Relaxed point defects in MgHg3Se4 (P-43m)

Each is one defect in a periodic cell, named by the atoms that it adds and removes. Nearby atoms may have rearranged, and its site needn't be the most stable one. Unless it was free, the lattice is the bulk crystal's, which may come from another functional.

One interstitial Li atom (Hg18LiMg6Se24, charge -1), relaxed in r2SCAN+rVV10:
49
Lattice="-6.0885 -6.0885 6.0885 -6.0885 6.0885 6.0885 -6.0885 0 -12.1769" pbc="T T T"
Se -7.536 -1.436 -10.714
Se -7.599 1.389 -7.526
Hg -9.107 -3.083 -6.233
Mg -12.165 -6.001 -6.068
Hg -9.14 3.037 -6.121
Mg -6.136 -0.08 -6.034
Se -10.659 -4.567 -4.56
Se -4.647 1.386 -4.561
Se -10.739 1.52 -4.644
Se -7.625 -1.555 -4.547
Hg -12.357 -3.066 -3.041
Li -9.123 -3.079 -3.044
Hg -3.023 -0.047 -3.027
Hg -9.13 0.152 -3.043
Hg -12.2 3.04 -3.036
Se -10.639 -1.563 -1.551
Se -7.619 -4.573 -1.521
Se -13.626 1.386 -1.524
Se -4.589 -1.442 -1.413
Se -7.522 1.52 -1.44
Se -10.74 4.556 -1.426
Mg -12.116 -0.077 -0.065
Mg -6.053 0.057 0.043
Hg -9.128 3.031 0.033
Hg -9.164 -3.078 0.156
Se -13.613 -1.52 1.414
Se -10.667 1.391 1.444
Se -7.529 -1.441 1.49
Se -4.583 1.533 1.514
Se -7.539 4.656 1.455
Hg -12.17 -3.041 3.027
Hg -6.087 -3.03 3.041
Hg -15.226 -0.184 3.04
Hg -3.05 -0.041 3.032
Hg -12.023 3.014 3.039
Hg -6.085 3.103 3.038
Hg -9.127 -0.035 3.065
Se -7.572 -4.58 4.603
Se -10.739 -1.436 4.624
Se -4.652 -1.443 4.604
Se -7.585 1.536 4.575
Hg -9.159 -3.023 6.046
Mg -12.193 0.087 6.072
Mg -6.122 0.059 6.052
Hg -9.109 3.067 6.112
Se -7.6 -1.438 7.496
Se -10.693 1.512 7.568
Hg -9.16 -0.044 9.116
Se -10.733 -1.431 10.723

One interstitial Li atom (Hg36LiMg12Se48, charge +1), relaxed in r2SCAN+rVV10:
97
Lattice="6.0885 12.1769 6.0885 6.0885 6.0885 -12.1769 -6.0885 12.1769 -6.0885" pbc="T T T"
Mg 0.049 18.295 -18.213
Se 1.53 19.802 -16.733
Hg 3.035 12.209 -15.226
Hg 3.035 18.089 -15.223
Li 3.043 21.305 -15.22
Se 1.462 16.712 -13.645
Mg 6.097 12.123 -12.162
Hg 3.074 15.179 -12.159
Mg 0.013 18.241 -12.195
Mg 6.04 18.292 -12.223
Mg 6.075 24.298 -12.188
Hg 3.031 21.301 -11.983
Se 4.545 10.709 -10.705
Se 1.46 13.643 -10.713
Se 7.526 13.699 -10.736
Se -1.483 16.79 -10.702
Se 4.576 16.816 -10.71
Se 1.436 19.706 -10.654
Se 4.614 22.885 -10.637
Hg 0.021 15.248 -9.164
Hg 6.054 27.348 -9.151
Hg 0.002 9.138 -9.13
Hg 5.89 9.129 -9.117
Hg 3.009 12.224 -9.106
Hg 6.06 15.278 -9.146
Hg 3.022 18.254 -9.078
Hg 9.128 18.295 -9.134
Hg 6.106 21.28 -9.108
Hg 3.009 24.402 -9.105
Se 7.635 10.636 -7.635
Se 1.471 10.7 -7.567
Se -1.441 13.621 -7.615
Se 4.659 13.628 -7.583
Se 7.578 16.785 -7.577
Se 4.613 19.723 -7.554
Se 1.483 22.853 -7.57
Se 7.576 22.871 -7.582
Se 4.562 7.531 -7.529
Se 1.464 16.758 -7.531
Se 4.608 25.816 -7.542
Hg -3.031 15.214 -6.284
Hg 3.045 3.049 -6.083
Hg 3.013 9.157 -6.066
Mg 6.144 12.107 -6.135
Mg -0.022 12.153 -6.073
Hg 3.1 15.199 -6.124
Hg 9.142 15.27 -6.059
Mg 6.088 18.235 -6.081
Hg 3.022 21.27 -6.09
Hg 9.111 21.283 -6.119
Mg 6.079 24.308 -6.083
Mg -0.049 18.195 -6.029
Se 1.519 13.617 -4.65
Se 1.461 7.556 -4.626
Se -1.473 10.627 -4.621
Se 4.644 10.669 -4.622
Se 7.571 13.642 -4.649
Se 4.603 16.765 -4.602
Se 10.716 16.81 -4.586
Se 1.437 19.73 -4.604
Se 7.553 19.742 -4.615
Se 4.588 22.836 -4.614
Se -1.549 16.723 -4.539
Hg 3.065 6.136 -3.074
Hg 3.096 12.165 -3.065
Hg 0.194 15.212 -3.054
Hg 6.085 15.183 -3.065
Hg 3.068 18.313 -3.075
Hg 9.09 18.261 -3.05
Hg 3.036 24.35 -3.084
Hg 0.016 9.095 -3.014
Hg 6.049 9.11 -2.985
Hg 0.028 21.36 -3.033
Se 1.468 4.621 -1.538
Se -1.463 7.533 -1.464
Se 1.466 10.728 -1.51
Se 4.622 13.634 -1.475
Se -1.533 13.703 -1.532
Se 7.561 16.748 -1.497
Se 1.538 16.796 -1.471
Se 4.633 19.728 -1.479
Se 1.501 22.899 -1.458
Se 4.591 7.539 -1.426
Se -1.441 19.784 -1.441
Hg 3.029 9.189 -0.025
Mg 6.093 12.146 0.003
Hg 3.069 15.192 0.02
Mg 6.091 18.22 -0.006
Hg 3.026 21.26 -0.032
Se 4.597 10.697 1.492
Se 1.458 13.643 1.459
Se 7.559 13.654 1.467
Se 4.593 16.784 1.491
Se 1.456 19.72 1.457
Hg 3.043 6.319 3.043
Hg 6.056 15.196 3.026
Se 4.628 13.635 4.629
